Relaxed point defects in Pb9TiO11 (P4)

Each is one defect in a periodic cell, named by the atoms that it adds and removes. Nearby atoms may have rearranged, and its site needn't be the most stable one. Unless it was free, the lattice is the bulk crystal's, which may come from another functional.

One O vacancy (O32Pb27Ti3, charge +2), loosely relaxed in r2SCAN+rVV10:
62
Lattice="0 8.9594 4.7412 -8.9594 0 4.7412 8.9594 0 9.4824" pbc="T T T"
Pb -2.697 0.856 2.649
Pb 0.91 2.72 2.647
O -3.648 2.786 3.694
O 1.824 0.974 3.821
O -0.94 1.768 3.792
O 0.047 4.5 3.885
Pb 0.016 0.025 4.973
Pb -5.359 1.873 5.034
Pb 3.598 1.883 4.985
Pb -1.825 3.582 5.002
Pb 1.871 5.403 4.981
Pb 0.039 8.951 4.989
O -4.428 4.51 6.039
Pb -2.685 0.916 7.35
Pb 0.931 2.778 7.421
Pb -0.872 6.257 7.365
Pb 2.775 8.069 7.431
Pb 6.24 0.913 7.475
Ti -4.446 4.504 7.783
O -3.646 2.798 8.416
O -6.146 3.693 8.419
O -2.758 5.297 8.427
O -5.249 6.194 8.444
O 1.78 0.974 8.533
O -0.935 1.82 8.529
O 0.963 7.21 8.526
O -4.433 0.069 8.638
O -0.026 4.515 8.644
O -7.95 7.188 8.558
O -1.761 7.983 8.563
O 5.304 2.774 8.674
O 2.766 3.709 8.66
O 3.702 6.239 8.676
O -4.432 8.958 8.673
Ti 4.503 4.502 8.937
Pb 0.022 0.027 9.714
Pb -1.838 3.572 9.719
Pb -3.533 7.118 9.749
Pb 3.519 1.677 9.835
Pb 1.673 5.482 9.837
Pb 5.488 7.334 9.843
Pb 7.33 3.517 9.866
O 4.492 4.488 10.802
Pb 0.899 2.713 12.142
Pb 8.133 6.267 12.117
Pb 2.732 8.097 12.124
Pb -0.88 6.218 12.204
Ti 4.511 4.482 12.644
O 2.819 3.683 13.181
O 6.216 5.282 13.153
O 3.71 6.179 13.168
O 1.801 0.978 13.308
O -0.922 1.775 13.319
O 0.987 7.201 13.292
O -1.743 8.049 13.277
O 7.222 8.005 13.288
O 0.064 4.464 13.408
O -2.721 5.308 13.433
O 4.475 8.932 13.402
Pb 1.915 5.411 14.512
Pb 5.428 7.074 14.5
Pb 2.764 8.101 16.906

One Ti vacancy (O33Pb27Ti2, charge -4), loosely relaxed in r2SCAN+rVV10:
62
Lattice="0 8.9594 4.7412 -8.9594 0 4.7412 8.9594 0 9.4824" pbc="T T T"
Pb -2.669 0.821 2.619
Pb 0.801 2.754 2.668
O -3.617 2.785 3.47
O 1.68 0.899 3.732
O -0.121 4.584 3.831
O -4.359 0.137 3.906
O -1.009 1.824 3.868
Pb -2.002 3.698 4.939
Pb -0.011 0.025 4.975
Pb 3.576 2.02 4.983
Pb -5.277 2.099 4.99
Pb 1.98 5.376 4.98
Pb 0.009 8.898 4.989
O -4.55 4.554 5.211
Pb -2.761 0.817 7.402
Pb 6.223 0.804 7.431
Pb 0.852 2.709 7.385
Pb 2.677 8.078 7.394
Pb -0.809 6.19 7.456
Ti 4.494 4.441 7.958
O -0.912 1.7 8.471
O 5.339 2.724 8.508
O -6.472 3.568 8.549
O 2.799 3.598 8.479
O 3.639 6.141 8.462
O -8.015 7.235 8.48
O -1.693 8.051 8.517
O 4.444 0.007 8.636
O 1.786 1.013 8.616
O -3.561 2.491 8.587
O -2.474 5.405 8.648
O -5.377 6.498 8.638
O 0.109 4.384 8.651
O 0.996 7.13 8.658
Pb -0.006 0.013 9.704
Pb 3.6 1.855 9.818
Pb -2.015 3.566 9.761
Pb 7.112 3.571 9.805
Pb 1.898 5.309 9.814
Pb -3.563 6.991 9.782
Pb 5.328 7.068 9.785
O 4.459 4.495 10.749
O -4.454 4.408 10.964
Pb 8.164 6.3 12.042
Pb 0.787 2.659 12.124
Pb 2.681 8.214 12.078
Pb -0.832 6.228 12.17
Ti 4.479 4.507 12.543
O 6.204 5.383 12.927
O 3.603 6.299 12.935
O 2.693 3.65 12.95
O -2.746 5.288 13.227
O 0.973 7.261 13.264
O -1.797 7.953 13.347
O 7.192 7.958 13.29
O 1.766 1.005 13.376
O -1.003 1.716 13.358
O -0.011 4.427 13.362
O -4.563 8.847 13.351
Pb 2.114 5.329 14.463
Pb 5.306 6.897 14.455
Pb 2.8 8.177 16.948

One Ti vacancy (O33Pb27Ti2, charge -3, atomic moments summing to 0.9 μB), loosely relaxed in r2SCAN+rVV10:
62
Lattice="0 8.9594 4.7412 -8.9594 0 4.7412 8.9594 0 9.4824" pbc="T T T"
Pb -2.666 0.829 2.627
Pb 0.799 2.743 2.665
O -3.607 2.783 3.486
O 1.682 0.89 3.728
O -0.121 4.585 3.802
O -4.36 0.131 3.899
O -0.995 1.836 3.866
Pb -1.999 3.71 4.939
Pb -0.005 0.033 4.973
Pb 3.576 2.014 4.975
Pb -5.275 2.087 5
Pb 1.949 5.373 4.964
Pb 0.002 8.901 4.984
O -4.538 4.548 5.218
Pb -2.751 0.813 7.408
Pb 6.226 0.816 7.426
Pb 0.864 2.703 7.387
Pb 2.674 8.064 7.396
Pb -0.797 6.203 7.464
Ti 4.496 4.439 7.953
O -0.9 1.704 8.477
O 5.343 2.724 8.511
O 2.8 3.589 8.479
O 3.632 6.137 8.467
O -8.026 7.228 8.481
O -1.686 8.064 8.523
O 4.449 0.001 8.629
O 1.789 1.005 8.61
O -3.553 2.485 8.595
O -6.485 3.562 8.551
O 0.108 4.385 8.632
O -2.463 5.421 8.644
O -5.399 6.498 8.654
O 0.983 7.131 8.669
Pb -0.001 0.011 9.702
Pb 3.603 1.849 9.815
Pb -2.006 3.573 9.752
Pb 7.116 3.576 9.799
Pb 1.9 5.297 9.814
Pb -3.57 6.998 9.777
Pb 5.327 7.07 9.781
O 4.462 4.49 10.757
O -4.453 4.403 10.96
Pb 8.146 6.312 12.039
Pb 0.793 2.658 12.124
Pb 2.682 8.205 12.082
Pb -0.839 6.232 12.164
Ti 4.477 4.505 12.547
O 6.204 5.388 12.936
O 2.701 3.64 12.97
O 3.598 6.291 12.95
O -2.747 5.293 13.225
O 0.968 7.257 13.267
O -1.797 7.964 13.348
O 7.189 7.968 13.292
O -4.566 8.851 13.338
O 1.765 0.991 13.379
O -0.994 1.717 13.355
O -0.006 4.434 13.35
Pb 2.088 5.33 14.462
Pb 5.307 6.912 14.457
Pb 2.79 8.177 16.954

One Pb vacancy (O33Pb26Ti3, charge -2), loosely relaxed in r2SCAN+rVV10:
62
Lattice="0 8.9594 4.7412 -8.9594 0 4.7412 8.9594 0 9.4824" pbc="T T T"
Pb -2.755 0.882 2.621
Pb 0.882 2.694 2.591
O -0.96 1.725 3.749
O -3.668 2.693 3.745
O 1.759 0.931 3.761
O -0.012 4.386 3.847
Pb -5.441 1.746 5.027
Pb 3.565 1.788 5.002
Pb -1.774 3.516 5.021
Pb 1.737 5.407 4.987
O -4.468 4.48 5.702
Pb -2.718 0.894 7.35
Pb 0.896 2.733 7.346
Pb -0.898 6.238 7.309
Pb 2.702 8.061 7.316
Pb 6.311 0.877 7.389
O -6.237 3.624 8.421
O -2.684 5.301 8.434
O 3.613 6.263 8.421
O -7.964 7.003 8.427
O 1.76 0.97 8.521
O -0.938 1.778 8.513
O -3.618 2.682 8.452
O 5.254 2.712 8.49
O 2.675 3.659 8.459
O -5.273 6.249 8.503
O 0.935 7.19 8.472
O -1.76 7.987 8.486
Ti -4.479 4.484 8.566
O 0.001 4.489 8.552
Ti 4.48 4.474 8.579
O -4.429 8.919 8.64
O 4.432 0.049 8.653
Pb 0.007 0.018 9.683
Pb 1.787 5.412 9.744
Pb -0.004 8.936 9.653
Pb 3.528 1.806 9.804
Pb 7.204 3.534 9.76
Pb -1.785 3.56 9.763
Pb -3.525 7.158 9.764
Pb 5.393 7.162 9.755
O -4.44 4.42 10.329
O 4.437 4.542 10.335
Pb -0.862 6.232 12.131
Pb 8.069 6.312 12.124
Pb 2.766 8.086 12.143
Pb 0.878 2.665 12.151
O 7.002 7.961 13.149
O 1.932 1.016 13.178
O -1.02 1.964 13.155
O -2.718 5.325 13.176
O 3.685 6.279 13.247
O 2.699 3.706 13.273
O 6.281 5.259 13.271
O 0.981 7.222 13.273
O -1.756 8.014 13.271
O -4.487 8.955 13.29
Ti 4.486 4.488 13.429
O 0.016 4.555 13.391
Pb 5.45 7.231 14.524
Pb 1.798 5.435 14.561
Pb 2.631 8.095 16.882

One Pb vacancy (O33Pb26Ti3, charge -1, atomic moments summing to 0.8 μB), loosely relaxed in r2SCAN+rVV10:
62
Lattice="0 8.9594 4.7412 -8.9594 0 4.7412 8.9594 0 9.4824" pbc="T T T"
Pb -2.759 0.897 2.625
Pb 0.884 2.694 2.579
O 1.758 0.929 3.742
O -0.954 1.736 3.743
O -3.67 2.698 3.788
O -0.021 4.399 3.836
Pb -5.434 1.732 5.045
Pb 3.568 1.785 4.989
Pb -1.756 3.511 5.031
Pb 1.75 5.385 4.982
O -4.476 4.487 5.756
Pb -2.716 0.892 7.342
Pb 0.904 2.727 7.341
Pb -0.903 6.243 7.295
Pb 2.703 8.05 7.31
Pb 6.32 0.889 7.398
O -3.611 2.679 8.443
O -6.246 3.621 8.414
O -2.68 5.305 8.43
O 3.609 6.256 8.432
O -7.967 6.989 8.437
O 1.76 0.955 8.511
O -0.926 1.768 8.504
O 5.271 2.705 8.508
O 2.68 3.643 8.463
Ti -4.477 4.482 8.537
O 0.002 4.481 8.529
O -5.28 6.254 8.498
O 0.927 7.182 8.466
O -1.761 8.003 8.471
O 4.436 0.054 8.634
Ti 4.48 4.474 8.585
O -4.442 8.919 8.633
Pb 0 8.939 9.637
Pb 0.005 0.016 9.669
Pb -1.781 3.56 9.749
Pb 7.213 3.564 9.748
Pb 1.773 5.403 9.734
Pb 3.524 1.8 9.797
Pb -3.521 7.153 9.753
Pb 5.392 7.168 9.753
O -4.443 4.418 10.301
O 4.445 4.539 10.337
Pb -0.876 6.244 12.11
Pb 2.766 8.074 12.137
Pb 0.898 2.66 12.167
Pb 8.06 6.306 12.156
O 1.941 1.012 13.196
O -1.006 1.983 13.164
O -2.711 5.326 13.173
O 6.993 7.958 13.16
O 2.689 3.707 13.31
O 0.023 4.558 13.348
O 6.278 5.269 13.31
O 3.675 6.282 13.285
O 0.965 7.222 13.254
O -1.752 8.017 13.265
O -4.479 8.949 13.279
Ti 4.484 4.488 13.486
Pb 5.436 7.25 14.534
Pb 1.768 5.45 14.553
Pb 2.626 8.091 16.899

One interstitial O atom (O34Pb27Ti3, charge -2), loosely relaxed in r2SCAN+rVV10:
64
Lattice="0 8.9594 4.7412 -8.9594 0 4.7412 8.9594 0 9.4824" pbc="T T T"
Pb 0.024 0.068 0.242
Pb -2.661 0.638 2.59
Pb 1.067 2.816 2.871
O -0.96 1.613 3.744
O 0.048 4.656 3.94
O 1.884 0.947 3.982
O 2.529 3.575 4.571
Pb -2.004 3.602 4.781
Pb -5.211 2.127 4.887
O -4.207 4.492 4.912
Pb 1.66 5.563 5.319
Pb 3.578 1.68 5.364
O -5.671 3.949 6.9
Pb 6.232 0.774 7.412
Pb 0.728 2.762 7.432
Pb -2.802 0.84 7.501
Pb -0.995 6.14 7.472
Pb 2.773 8.181 7.457
Ti 4.502 4.458 7.941
O 5.28 2.711 8.435
O 2.718 3.694 8.391
Ti -4.86 4.316 8.385
O 3.717 6.219 8.43
O 1.689 1.058 8.546
O -2.949 5.187 8.489
O 0.998 7.21 8.496
O -1.095 1.787 8.618
O -7.936 7.303 8.643
O -3.842 2.655 8.7
O -0.072 4.501 8.734
O -5.457 6.149 8.741
O -1.754 7.821 8.69
O -4.392 8.842 8.667
Pb 0.007 0.004 9.703
Pb 3.565 1.89 9.749
Pb 1.919 5.407 9.738
Pb -0.005 8.924 9.721
Pb 7.104 3.539 9.794
Pb 5.442 6.973 9.818
Pb -1.99 3.584 9.866
Pb -3.603 7.009 9.883
O 4.48 4.445 10.547
O -4.397 4.477 10.931
Pb 0.824 2.726 12.091
Pb 2.687 8.15 12.075
Pb -0.743 6.194 12.195
Ti 4.589 4.458 12.366
O 6.388 5.271 12.626
O 5.374 2.63 12.71
O 3.763 6.247 12.747
O 2.789 3.662 12.872
O -2.687 5.24 13.192
O 7.276 7.93 13.225
O 1.766 1.045 13.282
O -1.017 1.736 13.284
O 1.037 7.252 13.297
O -1.724 7.951 13.283
O 0.077 4.422 13.448
O 4.428 8.942 13.367
O -4.444 8.886 13.528
Pb 5.416 6.853 14.279
Pb 2.224 5.321 14.391
Pb -0.634 6.298 16.749
Pb 2.783 8.12 16.979

One interstitial O atom (O34Pb27Ti3, charge -1, atomic moments summing to 0.9 μB), loosely relaxed in r2SCAN+rVV10:
64
Lattice="0 8.9594 4.7412 -8.9594 0 4.7412 8.9594 0 9.4824" pbc="T T T"
Pb 0.011 0.051 0.233
Pb -2.691 0.75 2.582
Pb 1.009 2.766 2.787
O -3.617 2.669 3.511
O -0.911 1.649 3.711
O 1.849 0.93 3.916
O 0.038 4.566 3.94
Pb -1.896 3.526 4.935
Pb -5.313 1.891 4.955
Pb 3.575 1.711 5.247
Pb 1.749 5.493 5.204
O -3.978 4.669 5.308
O -5.52 3.931 6.618
Pb 6.249 0.832 7.39
Pb 0.783 2.722 7.402
Pb -0.951 6.152 7.406
Pb 2.773 8.129 7.426
Pb -2.785 0.801 7.458
Ti 4.501 4.466 7.881
Ti -4.756 4.315 8.152
O 2.749 3.678 8.401
O -2.893 5.188 8.416
O 3.703 6.193 8.447
O 5.298 2.751 8.45
O 0.984 7.18 8.487
O 4.441 0.043 8.586
O 1.721 1.013 8.552
O -1.046 1.755 8.567
O -3.787 2.655 8.59
O -5.416 6.12 8.561
O -7.971 7.253 8.606
O -1.764 7.882 8.577
O -4.437 8.836 8.583
O -0.041 4.473 8.679
O -6.331 3.585 9.041
Pb 3.562 1.878 9.743
Pb 1.889 5.39 9.733
Pb -0.005 8.909 9.705
Pb -1.95 3.568 9.79
Pb 7.099 3.556 9.781
Pb -3.6 7.005 9.768
Pb 5.411 6.989 9.825
O 4.486 4.476 10.81
O -4.399 4.489 10.882
Pb 0.863 2.748 12.128
Pb 8.21 6.261 12.089
Pb 2.702 8.112 12.098
Pb -0.83 6.216 12.152
Ti 4.535 4.469 12.574
O 6.31 5.29 12.958
O 3.694 6.245 13.022
O 2.798 3.671 13.135
O -2.726 5.258 13.204
O 1.771 1.002 13.262
O -0.978 1.776 13.278
O 0.965 7.25 13.254
O -1.761 7.943 13.314
O 7.244 7.986 13.25
O 0.034 4.471 13.415
O -4.463 8.88 13.499
Pb 5.389 7.035 14.429
Pb 1.976 5.393 14.469
Pb -0.002 8.955 14.462
Pb 2.735 8.076 16.901

One interstitial Ti atom (O33Pb27Ti4, charge +4), loosely relaxed in r2SCAN+rVV10:
64
Lattice="0 8.9594 4.7412 -8.9594 0 4.7412 8.9594 0 9.4824" pbc="T T T"
Pb 0.546 2.741 2.241
Pb -2.614 0.783 2.333
O -3.574 2.638 3.343
O -0.777 1.621 3.569
O -0.082 4.353 3.635
Pb -5.389 1.685 4.603
Pb -2.005 3.443 4.838
Pb -0.008 8.895 4.814
Pb 0.039 0.001 4.881
Pb 1.326 5.302 5.06
Pb 3.535 1.645 5.151
O -4.466 3.934 5.776
Ti -5.144 3.291 7.263
Pb 6.149 0.714 7.421
Pb -0.921 6.201 7.538
Pb -6.199 7.732 7.485
Pb -2.576 0.863 7.619
Pb 0.805 2.724 7.576
O -6.417 1.952 7.814
Ti 4.401 4.37 8.122
O -5.961 4.71 8.104
O -4.29 8.868 8.312
O 3.667 6.189 8.426
O 1.025 7.345 8.42
O 5.195 2.662 8.493
O -8.12 7.002 8.529
O 1.741 0.924 8.587
O -3.928 3.089 8.65
O 2.668 3.664 8.64
O -1.648 8.052 8.56
O -4.424 0.037 8.767
O -0.091 4.568 8.846
O -0.997 1.81 8.87
O -2.873 5.61 9.046
Ti -4.56 5.045 9.398
Pb 7.122 3.527 9.604
O -5.403 6.663 9.645
Pb 3.531 1.717 9.849
Pb 1.898 5.477 9.838
Pb 5.42 6.986 9.775
Pb -1.732 3.594 10.047
Pb -3.325 7.756 9.992
O 4.495 4.508 10.579
O -4.742 4.225 11.021
Pb 0.828 2.596 11.941
Pb 8.003 6.192 11.96
Pb -6.073 8 12.021
Pb -0.807 6.26 12.097
Pb 2.74 8.056 12.153
Ti 4.493 4.373 12.34
O 2.801 3.497 12.844
O 1.755 0.731 12.958
O 6.183 5.175 13.007
O 3.682 6.036 13.009
O -1.004 1.69 13.143
O -2.796 5.224 13.087
O 0.014 4.408 13.178
O 7.141 7.881 13.242
O 1.035 7.119 13.286
O -1.699 7.987 13.318
O 4.432 8.81 13.486
Pb 1.911 5.213 14.297
Pb 5.365 6.877 14.423
Pb 0.097 8.828 14.546

One interstitial Ti atom (O33Pb27Ti4, charge +3, atomic moments summing to 0.5 μB), loosely relaxed in r2SCAN+rVV10:
64
Lattice="0 8.9594 4.7412 -8.9594 0 4.7412 8.9594 0 9.4824" pbc="T T T"
Pb 0.544 2.734 2.223
Pb -2.578 0.801 2.279
O -3.565 2.655 3.329
O -0.814 1.67 3.579
O -0.042 4.354 3.633
Pb -5.361 1.687 4.61
Pb -1.976 3.434 4.821
Pb -0.018 8.895 4.835
Pb 0.111 0.02 4.892
Pb 3.293 1.544 5.042
Pb 1.36 5.282 5.072
O -4.464 4.01 5.697
Ti -5.046 3.462 7.265
Pb 2.819 7.92 7.307
Pb 6.122 0.723 7.407
Pb -0.926 6.148 7.54
Pb -6.187 7.718 7.518
Pb -2.611 0.862 7.647
O -6.294 2.106 7.624
Pb 0.766 2.691 7.601
O -5.888 4.857 8.128
Ti 4.379 4.354 8.161
O -4.271 8.886 8.229
O 0.966 7.115 8.45
O -1.612 8.085 8.377
O 5.191 2.642 8.516
O 3.645 6.158 8.472
O 1.733 0.892 8.589
O -3.819 3.263 8.619
O -8.12 6.999 8.58
O 2.643 3.625 8.654
O -0.994 1.747 8.916
O -0.132 4.469 8.887
O -2.806 5.699 9.18
Ti -4.502 5.115 9.48
Pb 7.127 3.527 9.597
O -5.347 6.744 9.735
Pb 5.392 6.975 9.796
Pb 3.521 1.689 9.857
Pb 1.831 5.425 9.865
Pb -3.216 7.874 9.917
Pb -1.775 3.529 10.083
O 4.503 4.475 10.582
O -4.758 4.253 11.063
Pb 0.83 2.57 11.94
Pb 8.019 6.199 11.974
Pb -0.849 6.266 12.079
Pb 2.732 8.043 12.138
Ti 4.501 4.359 12.345
O 2.796 3.491 12.846
O 1.749 0.721 12.994
O 6.198 5.185 12.993
O 3.678 6.036 13.001
O -1.01 1.685 13.14
O -2.816 5.212 13.104
O 0.016 4.393 13.151
O 7.14 7.884 13.24
O 1.02 7.104 13.257
O -1.742 7.965 13.34
O 4.421 8.796 13.477
O -4.503 8.944 13.496
Pb 1.898 5.204 14.274
Pb 5.364 6.866 14.422
Pb 0.089 8.793 14.551

One interstitial Pb atom (O33Pb28Ti3, charge +4), loosely relaxed in r2SCAN+rVV10:
64
Lattice="0 8.9594 4.7412 -8.9594 0 4.7412 8.9594 0 9.4824" pbc="T T T"
Pb -2.664 0.731 2.35
Pb 0.879 2.657 2.49
O -3.658 2.673 3.403
O -0.927 1.711 3.519
O 1.812 1.039 3.727
O -0.062 4.35 3.715
Pb -5.463 1.614 4.665
Pb -1.833 3.374 4.739
Pb 0.03 0.005 4.849
Pb 0.06 8.864 4.87
Pb 3.529 1.756 4.992
Pb 1.471 5.352 5.11
O -3.824 6.227 6.498
Pb -4.597 4.041 6.584
Pb 6.162 0.853 7.42
Pb -6.116 7.707 7.357
Pb 2.743 8.028 7.384
Pb -2.639 0.877 7.49
Pb 0.855 2.691 7.469
Pb -1.115 6.156 7.476
Ti 4.41 4.407 8.259
O -4.418 8.917 8.35
O -6.057 4.003 8.465
O 3.647 6.18 8.537
O -8.083 7.017 8.489
O 0.923 7.189 8.461
O -1.763 8.073 8.477
O 1.778 0.883 8.551
O 5.231 2.627 8.568
O -3.656 3.113 8.55
O 2.665 3.617 8.632
O -4.433 0.046 8.661
O -0.924 1.703 8.688
O -0.101 4.433 8.709
O -2.77 5.51 9.155
O -5.349 6.421 9.215
Ti -4.471 4.779 9.408
Pb 7.149 3.481 9.735
Pb 1.733 5.443 9.793
Pb 5.404 7.101 9.782
Pb 3.486 1.754 9.87
Pb -1.683 3.455 9.938
Pb -3.42 7.622 9.934
O 4.464 4.375 10.534
O -4.632 4.316 11.134
Pb 0.798 2.575 11.99
Pb 8.115 6.154 11.98
Pb -0.971 6.182 12.067
Pb 2.648 8.101 12.072
Ti 4.446 4.301 12.285
O 2.774 3.55 12.927
O 1.763 0.76 13.034
O 6.143 5.167 12.996
O 3.67 6.036 12.973
O -0.975 1.644 13.22
O -0.017 4.375 13.23
O 0.968 7.09 13.169
O -2.781 5.206 13.251
O 7.131 7.824 13.291
O -1.775 7.956 13.256
O 4.444 8.761 13.48
Pb 5.352 6.92 14.043
Pb 1.772 5.278 14.241
Pb 0.035 8.821 14.452

One interstitial Pb atom (O33Pb28Ti3, charge +2), loosely relaxed in r2SCAN+rVV10:
64
Lattice="0 8.9594 4.7412 -8.9594 0 4.7412 8.9594 0 9.4824" pbc="T T T"
Pb -2.53 0.831 2.306
Pb 0.729 2.676 2.709
O -3.662 2.651 3.363
O -0.973 1.723 3.716
O 1.768 1.039 3.94
O -0.1 4.417 3.895
Pb -5.476 1.484 4.32
Pb -2.064 3.519 4.907
Pb -0.019 0.012 4.978
Pb 1.476 5.427 5.182
Pb 3.484 1.757 5.265
O -4.362 4.637 5.673
Pb -5.049 3.072 6.861
Pb 6.211 0.776 7.393
Pb 0.826 2.711 7.524
Pb -0.958 6.176 7.526
Pb 2.748 8.123 7.498
Pb -2.664 0.845 7.604
O -4.353 8.785 8.008
Ti 4.475 4.47 8.262
O -7.995 6.976 8.409
O -1.715 8.09 8.443
O 5.317 2.746 8.525
O 1.739 0.94 8.617
O 2.733 3.674 8.586
O 3.669 6.256 8.614
O 0.93 7.199 8.551
O -4.468 0.096 8.818
O -0.974 1.757 8.755
O -3.687 3.033 8.8
O -6.157 3.889 8.818
O -0.051 4.462 8.768
O -2.761 5.535 9.013
O -5.333 6.396 9.013
Ti -4.46 4.777 9.357
Pb -8.865 8.872 9.445
Pb 7.24 3.518 9.685
Pb 3.582 1.74 9.808
Pb -3.462 7.645 9.781
Pb 1.834 5.44 9.857
Pb 5.402 7.096 9.9
Pb -1.702 3.524 10.009
O 4.477 4.476 10.616
O -4.512 4.566 11.142
Pb 0.81 2.664 11.862
Pb 8.084 6.132 11.977
Pb -0.924 6.26 12.108
Pb 2.69 8.088 12.119
Ti 4.474 4.406 12.377
O 1.744 0.648 12.645
O 2.744 3.518 12.865
O 6.183 5.206 12.944
O 3.625 6.105 12.963
O -0.012 4.421 13.149
O -0.901 1.724 13.156
O 7.273 7.91 13.151
O -2.742 5.308 13.319
O 0.96 7.139 13.252
O -1.793 7.998 13.334
O 4.442 8.898 13.359
Pb 1.884 5.226 14.271
Pb 5.368 6.869 14.403
Pb 0.054 8.847 14.531
Pb 2.767 7.593 16.662

One interstitial Pb atom (O33Pb28Ti3, charge +3, atomic moments summing to 0.9 μB), loosely relaxed in r2SCAN+rVV10:
64
Lattice="0 8.9594 4.7412 -8.9594 0 4.7412 8.9594 0 9.4824" pbc="T T T"
Pb -2.64 0.758 2.306
Pb 0.86 2.641 2.52
O -3.683 2.64 3.401
O -0.935 1.7 3.538
O 1.798 1.044 3.785
O -0.066 4.315 3.758
Pb -5.508 1.533 4.556
Pb -1.876 3.369 4.752
Pb 0.055 8.838 4.792
Pb 3.52 1.793 5.053
Pb 1.457 5.325 5.157
Pb -4.695 3.829 6.637
O -4.017 5.885 6.794
Pb -6.11 7.566 7.322
Pb 6.167 0.8 7.398
Pb 2.736 8.047 7.405
Pb -2.647 0.883 7.533
Pb 0.824 2.667 7.498
Pb -1.166 6.101 7.532
Ti 4.418 4.402 8.239
O -4.415 8.856 8.206
O -1.769 8.08 8.44
O 5.243 2.65 8.545
O -6.068 3.98 8.545
O 3.65 6.19 8.532
O -8.067 6.939 8.488
O 0.908 7.172 8.47
O 1.76 0.867 8.561
O -3.637 3.132 8.607
O 2.67 3.618 8.607
O -4.44 0.075 8.7
O -0.938 1.688 8.743
O -0.11 4.404 8.753
O -2.714 5.562 9.306
O -5.376 6.457 9.304
Ti -4.441 4.845 9.393
Pb 0.014 8.942 9.605
Pb 7.169 3.479 9.696
Pb 3.51 1.722 9.841
Pb 1.75 5.431 9.793
Pb 5.402 7.085 9.785
Pb -3.436 7.703 9.906
Pb -1.7 3.436 10.005
O 4.474 4.414 10.541
O -4.62 4.34 11.112
Pb 0.804 2.573 11.939
Pb 8.1 6.115 11.976
Pb -0.958 6.196 12.053
Pb 2.691 8.066 12.086
Ti 4.46 4.33 12.297
O 1.717 0.698 12.892
O 2.77 3.516 12.908
O 6.157 5.13 12.995
O 3.675 6.016 13.008
O -0.976 1.669 13.182
O -0.015 4.378 13.193
O -2.776 5.219 13.229
O 0.98 7.079 13.185
O 7.199 7.856 13.177
O -1.777 7.954 13.258
O 4.435 8.809 13.425
Pb 1.788 5.244 14.234
Pb 5.388 6.911 14.248
Pb 0.046 8.789 14.478

One interstitial Pb atom (O33Pb28Ti3, charge +1, atomic moments summing to 0.5 μB), loosely relaxed in r2SCAN+rVV10:
64
Lattice="0 8.9594 4.7412 -8.9594 0 4.7412 8.9594 0 9.4824" pbc="T T T"
Pb -2.512 0.833 2.331
Pb 0.699 2.683 2.661
O -0.998 1.711 3.782
O 1.772 1.041 3.887
O -0.093 4.419 3.894
Pb -5.485 1.515 4.299
Pb -2.101 3.53 4.931
Pb 0 0.018 4.974
Pb 3.486 1.751 5.241
Pb 1.469 5.4 5.202
O -4.362 4.64 5.643
Pb -5.046 3.021 6.817
Pb 6.207 0.775 7.392
Pb 0.814 2.706 7.537
Pb -0.982 6.179 7.52
Pb 2.754 8.132 7.471
Pb -2.621 0.845 7.573
O -4.354 8.797 8.025
Ti 4.466 4.478 8.275
O -7.99 6.973 8.434
O 5.294 2.736 8.511
O 0.922 7.197 8.512
O -1.72 8.081 8.469
O 1.75 0.937 8.612
O 2.712 3.677 8.593
O 3.654 6.263 8.599
O -4.453 0.085 8.774
O -0.95 1.768 8.803
O -0.07 4.475 8.759
O -3.673 3.023 8.875
O -6.148 3.869 8.889
O -2.77 5.542 9.014
O -5.338 6.398 9.033
Ti -4.469 4.76 9.367
Pb -8.867 8.874 9.446
Pb 7.226 3.517 9.689
Pb 3.581 1.736 9.805
Pb 1.812 5.459 9.836
Pb -3.47 7.642 9.805
Pb 5.398 7.112 9.896
Pb -1.715 3.534 10.031
O 4.483 4.487 10.573
O -4.511 4.58 11.16
Pb 0.79 2.673 11.856
Pb 8.107 6.126 11.975
Pb -0.908 6.27 12.135
Pb 2.687 8.089 12.111
Ti 4.479 4.418 12.337
O 1.729 0.644 12.639
O 5.294 2.671 12.817
O 2.75 3.548 12.802
O 6.188 5.212 12.91
O 3.642 6.111 12.937
O 7.283 7.909 13.142
O -0.916 1.726 13.158
O -0.005 4.413 13.175
O -2.748 5.309 13.311
O 0.982 7.141 13.264
O -1.765 7.963 13.408
O 4.443 8.895 13.356
Pb 1.929 5.205 14.283
Pb 5.369 6.854 14.39
Pb 0.07 8.839 14.557
Pb 2.776 7.579 16.688

O in place of one Ti atom (O34Pb27Ti2, charge +2, atomic moments summing to 1.7 μB), loosely relaxed in r2SCAN+rVV10:
63
Lattice="0 8.9594 4.7412 -8.9594 0 4.7412 8.9594 0 9.4824" pbc="T T T"
Pb -2.595 0.867 2.521
Pb 0.934 2.733 2.634
O -3.548 2.742 3.444
O 1.854 0.763 3.615
O -0.032 4.65 3.608
O -4.376 0.024 3.677
O -0.838 1.842 3.739
Pb 3.614 1.696 4.734
Pb -1.891 3.704 4.842
Pb 1.731 5.453 4.828
Pb 0.047 0.065 4.905
Pb -5.299 1.995 4.878
Pb -0.006 8.945 4.92
O -4.517 4.504 5.1
O 4.279 3.864 6.672
Pb -2.676 0.858 7.222
Pb 2.685 7.848 7.313
Pb 1.046 2.757 7.377
Pb -0.778 6.269 7.377
Pb 6.187 0.983 7.481
O -0.866 1.782 8.305
O -3.585 2.466 8.446
O -8.12 7.269 8.39
O 0.084 4.449 8.533
O -2.481 5.452 8.475
O -5.525 6.421 8.532
O -1.69 8.094 8.489
O 4.438 0.02 8.613
O 1.792 0.952 8.591
O 0.925 7.135 8.613
O 3.592 6.149 8.651
O 5.394 2.698 8.848
O 2.759 3.559 8.813
O -6.625 3.387 8.95
Ti 4.506 4.438 8.918
Pb -1.891 3.547 9.516
Pb -3.601 7.093 9.502
Pb -0.038 0.013 9.568
Pb 5.408 7.278 9.748
Pb 7.364 3.603 9.857
Pb 1.703 5.372 9.909
Pb 3.533 1.658 9.951
O -4.455 4.683 10.481
O 4.521 4.551 10.725
Pb 0.806 2.658 12.021
Pb 8.041 6.398 11.954
Pb -0.955 6.214 12.069
Pb 2.703 8.213 12.063
Ti 4.48 4.497 12.72
O 2.702 3.604 12.898
O 6.243 5.429 12.949
O 3.578 6.312 12.939
O 0.9 7.256 13.12
O -4.505 8.837 13.074
O 0.017 4.475 13.21
O -1.825 8.073 13.163
O 7.148 8.093 13.238
O 1.768 0.927 13.256
O -0.92 1.789 13.333
O -2.748 5.341 13.365
Pb 1.942 5.38 14.329
Pb 5.33 7.001 14.42
Pb 2.698 8.125 16.851
